Relaxed surfaces of Hf3Al3C5 (P63/mmc)

Miller indices refer to the conventional cell with roughly a = 3.3 Å, c = 27.3 Å. A slab's termination, or an adsorbate's site, needn't be the most stable one. Unless it was free, the lattice is the bulk crystal's, which may come from another functional.

A (0001) slab with AlC beyond the crystal's formula (Al7C11Hf6), relaxed in r2SCAN:
24
Lattice="3.3174 0 0 -1.6587 2.8729 0 0 0 42.3699" pbc="T T F"
Al 0 0 7.201
C 1.659 0.958 7.414
Al 1.659 0.958 9.375
C 0 0 10.283
Hf 0 1.915 11.668
C 1.659 0.958 12.988
Hf 0 0 14.307
C 0 1.915 15.695
Hf 1.659 0.958 16.921
C 0 0 18.469
Al 0 1.915 19.171
Al 0 0 21.185
C 0 1.915 21.185
Al 0 1.915 23.199
C 0 0 23.901
Hf 1.659 0.958 25.449
C 0 1.915 26.675
Hf 0 0 28.063
C 1.659 0.958 29.382
Hf 0 1.915 30.702
C 0 0 32.087
Al 1.659 0.958 32.995
C 1.659 0.958 34.956
Al 0 0 35.169

A (0001) slab with Al2C4Hf3 beyond the crystal's formula (Al8C14Hf9), relaxed in r2SCAN:
31
Lattice="3.3174 0 0 -1.6587 2.8729 0 0 0 52.035" pbc="T T F"
Al 1.659 0.958 7.536
C 0 0 8.108
Hf 0 1.915 9.774
C 1.659 0.958 10.962
Hf 0 0 12.319
C 0 1.915 13.688
Hf 1.659 0.958 14.894
C 0 0 16.465
Al 0 1.915 17.143
Al 0 0 19.124
C 0 1.915 19.163
Al 0 1.915 21.17
C 0 0 21.891
Hf 1.659 0.958 23.422
C 0 1.915 24.658
Hf 0 0 26.018
C 1.659 0.958 27.377
Hf 0 1.915 28.613
C 0 0 30.144
Al 1.659 0.958 30.865
Al 0 0 32.911
C 1.659 0.958 32.872
Al 1.659 0.958 34.892
C 0 0 35.57
Hf 0 1.915 37.141
C 1.659 0.958 38.347
Hf 0 0 39.716
C 0 1.915 41.073
Hf 1.659 0.958 42.261
C 0 0 43.927
Al 0 1.915 44.499

A (0001) slab with Al3C beyond the crystal's formula (Al9C11Hf6), relaxed in r2SCAN:
26
Lattice="3.3174 0 0 -1.6587 2.8729 0 0 0 46.3898" pbc="T T F"
Al 1.659 0.958 7.362
Al 0 0 9.433
C 1.659 0.958 9.466
Al 1.659 0.958 11.486
C 0 0 12.224
Hf 0 1.915 13.747
C 1.659 0.958 14.986
Hf 0 0 16.343
C 0 1.915 17.706
Hf 1.659 0.958 18.934
C 0 0 20.482
Al 0 1.915 21.182
Al 0 0 23.195
C 0 1.915 23.195
Al 0 1.915 25.208
C 0 0 25.908
Hf 1.659 0.958 27.456
C 0 1.915 28.684
Hf 0 0 30.047
C 1.659 0.958 31.404
Hf 0 1.915 32.642
C 0 0 34.165
Al 1.659 0.958 34.904
C 1.659 0.958 36.923
Al 0 0 36.957
Al 1.659 0.958 39.028
